Relaxed point defects in CoNiSi4 (P4/mmm)

Each is one defect in a periodic cell, named by the atoms that it adds and removes. Nearby atoms may have rearranged, and its site needn't be the most stable one. Unless it was free, the lattice is the bulk crystal's, which may come from another functional.

Ta in place of one Co atom (Co9Ni10Si40Ta), relaxed in r2SCAN:
60
Lattice="3.7727 7.5453 -5.3296 3.7727 7.5453 5.3296 7.5453 -3.7727 5.3296" pbc="T T T"
Ni 5.687 5.619 -2.612
Ni 5.699 9.46 -2.612
Si 5.642 3.748 -1.296
Si 1.888 3.767 -1.295
Si 3.768 5.652 -1.291
Si 7.551 5.66 -1.295
Si 5.666 7.54 -1.291
Si 7.57 9.415 -1.296
Ta 0 0 0
Co 3.764 3.766 0
Co 7.502 3.758 0
Co 3.773 7.545 0
Co 7.552 7.537 0
Co 7.56 11.275 0
Si 3.786 1.899 1.314
Si 7.532 1.874 1.314
Si 5.642 3.748 1.296
Si 1.888 3.767 1.295
Si 3.768 5.652 1.291
Si 7.551 5.66 1.295
Si 5.666 7.54 1.291
Si 9.419 7.559 1.314
Si 7.57 9.415 1.296
Si 9.444 11.305 1.314
Si 2.048 0 1.451
Si 9.269 3.772 1.451
Si 11.318 5.821 1.451
Si 7.546 13.042 1.451
Ni 5.687 5.619 2.612
Ni 5.699 9.46 2.612
Ni 5.659 1.886 2.665
Ni 9.392 1.858 2.718
Ni 9.403 5.699 2.718
Ni 9.432 9.432 2.665
Si 7.545 -1.724 3.879
Si 3.773 5.497 3.879
Si 5.821 7.546 3.879
Si 13.042 11.318 3.879
Si 5.646 0.013 4.015
Si 7.521 1.903 4.034
Si 5.672 3.759 4.015
Si 9.424 3.778 4.038
Si 7.54 5.658 4.035
Si 11.323 5.666 4.038
Si 9.448 7.57 4.034
Si 13.203 7.551 4.035
Si 7.559 9.444 4.015
Si 11.305 9.419 4.015
Co 7.531 0.043 5.33
Co 7.538 3.781 5.33
Co 7.588 7.56 5.33
Co 11.326 7.552 5.33
Si 7.521 1.903 6.626
Si 9.424 3.778 6.621
Si 7.54 5.658 6.625
Si 11.323 5.666 6.621
Si 9.448 7.57 6.626
Si 13.203 7.551 6.625
Ni 9.392 1.858 7.942
Ni 9.403 5.699 7.942

Ta in place of one Ni atom (Co10Ni9Si40Ta), relaxed in r2SCAN:
60
Lattice="3.7727 7.5453 -5.3296 3.7727 7.5453 5.3296 7.5453 -3.7727 5.3296" pbc="T T T"
Ni 5.678 5.625 -2.665
Ta 5.659 9.432 -2.665
Si 1.891 3.782 -1.348
Si 5.684 3.759 -1.329
Si 3.778 5.676 -1.319
Si 7.554 5.655 -1.293
Si 5.659 7.399 -1.188
Si 7.692 9.432 -1.188
Co 3.802 3.793 -0.067
Co 7.545 3.773 0
Co 7.566 7.516 0.067
Co 7.575 11.338 0.067
Si 1.887 -0.146 1.188
Si 3.919 1.887 1.188
Si 11.172 5.659 1.188
Si 7.558 1.912 1.329
Si 5.663 3.781 1.293
Si 9.428 3.764 1.293
Si 3.767 5.642 1.319
Si 7.532 5.634 1.329
Si 5.654 7.536 1.348
Si 9.448 7.54 1.319
Si 7.555 9.427 1.348
Si 5.663 11.328 1.348
Si 9.457 11.305 1.329
Si 7.551 13.221 1.319
Ni 5.693 1.905 2.665
Ni 9.446 1.909 2.665
Ni 5.644 5.636 2.665
Ni 9.397 5.64 2.665
Ni 5.659 9.432 2.665
Ni 9.454 9.417 2.665
Si 7.536 -1.882 3.982
Si 5.642 0.005 4.01
Si 7.558 1.912 4
Si 5.663 3.781 4.036
Si 9.428 3.764 4.036
Si 3.767 5.642 4.01
Si 7.532 5.634 4
Si 5.654 7.536 3.982
Si 9.448 7.54 4.01
Si 7.555 9.427 3.982
Si 11.309 9.436 4.036
Si 13.179 11.331 4
Si 11.172 5.659 4.142
Si 13.204 7.692 4.142
Co 7.525 0.03 5.263
Co 7.545 3.773 5.33
Co 7.566 7.516 5.263
Co 11.288 3.752 5.396
Co 11.298 7.575 5.396
Si 9.431 0.146 6.517
Si 7.537 1.89 6.623
Si 7.554 5.655 6.623
Si 9.415 7.551 6.649
Si 9.406 3.786 6.659
Si 11.308 5.663 6.677
Ni 9.413 1.921 7.994
Ni 9.409 5.674 7.994
Co 11.288 3.752 10.593

Ta in place of one Si atom (Co10Ni10Si39Ta), relaxed in r2SCAN:
60
Lattice="3.7727 7.5453 -5.3296 3.7727 7.5453 5.3296 7.5453 -3.7727 5.3296" pbc="T T T"
Ni 5.67 5.664 -2.657
Ni 5.719 9.439 -2.624
Si 1.894 3.786 -1.335
Si 5.659 3.773 -1.322
Si 3.781 5.674 -1.312
Si 7.552 5.652 -1.305
Si 5.665 7.539 -1.289
Si 7.574 9.427 -1.296
Si 5.674 11.326 -1.287
Co 3.774 3.785 -0.015
Co 7.544 3.76 -0.015
Co 7.545 7.532 0.007
Co 7.561 11.307 0.015
Si 1.916 -0.02 1.316
Si 3.795 1.901 1.31
Si 7.552 1.888 1.313
Si 9.404 3.749 1.299
Si 1.914 3.796 1.299
Si 5.659 3.773 1.285
Si 7.523 5.645 1.31
Si 3.766 5.657 1.313
Ta 11.318 5.659 1.32
Si 5.659 7.534 1.31
Si 9.402 7.565 1.316
Si 7.541 9.425 1.31
Si 5.671 11.317 1.32
Si 9.432 11.318 1.335
Si 7.56 13.193 1.3
Ni 5.674 1.907 2.654
Ni 9.451 1.895 2.656
Ni 5.644 5.638 2.654
Ni 9.372 5.652 2.705
Ni 5.667 9.42 2.656
Ni 9.421 9.426 2.672
Si 7.545 -1.886 3.964
Si 5.647 0.019 4.003
Si 7.555 1.917 4
Si 5.659 3.773 4.027
Si 9.417 3.764 4.042
Si 3.763 5.628 4
Si 7.516 5.664 4.034
Si 5.671 7.526 4.003
Si 9.426 7.552 4.041
Si 7.538 9.438 4.025
Si 11.31 9.417 4.017
Si 13.197 11.304 3.995
Si 11.318 5.659 4.058
Co 7.54 0.03 5.29
Co 7.53 3.783 5.345
Co 11.309 3.769 5.349
Co 3.778 7.515 5.29
Co 11.327 7.549 5.349
Co 7.546 7.559 5.337
Si 7.531 1.897 6.63
Si 9.42 3.774 6.649
Si 7.55 5.665 6.639
Si 11.318 5.659 6.644
Si 9.432 7.556 6.64
Ni 9.412 1.878 7.986
Ni 9.423 5.67 7.985
